Relaxed crystal structures

Sc2Ge2O7 (Fd-3m), relaxed in HSE06:
{"group": "Fd-3m", "origin": 2, "cell": {"a": 9.59}, "sites": [["Sc", "16c", 0, 0, 0], ["Ge", "16d", 0.5, 0.5, 0.5], ["O", "8a", 0.125, 0.125, 0.125], ["O", "48f", 0.4179, 0.125, 0.125]]}

YSc3O6 (Ia-3), relaxed in HSEsol:
{"group": "Ia-3", "cell": {"a": 9.945}, "sites": [["Y", "8b", 0.25, 0.25, 0.25], ["Sc", "24d", 0.969, 0, 0.25], ["O", "48e", 0.3978, 0.1478, 0.3822]]}

Cs3Sc2Br9 (P63/mmc), relaxed in HSE06:
{"group": "P6_3/mmc", "cell": {"a": 7.873, "c": 19.844}, "sites": [["Cs", "2b", 0, 0, 0.25], ["Cs", "4f", "1/3", "2/3", 0.0698], ["Sc", "4f", "1/3", "2/3", 0.8422], ["Br", "6h", 0.5144, 0.0288, 0.25], ["Br", "12k", 0.8274, 0.6548, 0.0913]]}

Sc5Hf3O9N3 (R-3), relaxed in HSE06:
{"group": "R-3", "cell": {"a": 14.042, "c": 8.572}, "sites": [["Sc", "3b", 0, 0, 0.5], ["Sc", "9d", 0.5, 0, 0.5], ["Sc", "18f", 0.7737, 0.0114, 0.4778], ["Hf", "18f", 0.1056, 0.1755, 0.1385], ["N", "18f", 0.1703, 0.6025, 0.5529], ["O", "18f", 0.919, 0.0739, 0.6147], ["O", "18f", 0.5167, 0.9918, 0.2514], ["O", "18f", 0.3914, 0.3311, 0.5751]]}

LuSc3O6 (Ia-3), relaxed in HSE06:
{"group": "Ia-3", "cell": {"a": 9.968}, "sites": [["Lu", "8b", 0.25, 0.25, 0.25], ["Sc", "24d", 0.9676, 0, 0.25], ["O", "48e", 0.3961, 0.1497, 0.3822]]}

KScO2 (P63/mmc), relaxed in HSE06:
{"group": "P6_3/mmc", "cell": {"a": 3.212, "c": 12.22}, "sites": [["K", "2d", "1/3", "2/3", 0.75], ["Sc", "2a", 0, 0, 0], ["O", "4f", "1/3", "2/3", 0.0885]]}

KScO2 (I-42d), relaxed in HSE06:
{"group": "I-42d", "cell": {"a": 5.788, "c": 8.558}, "sites": [["K", "4b", 0, 0, 0.5], ["Sc", "4a", 0, 0, 0], ["O", "8d", 0.1418, 0.25, 0.125]]}
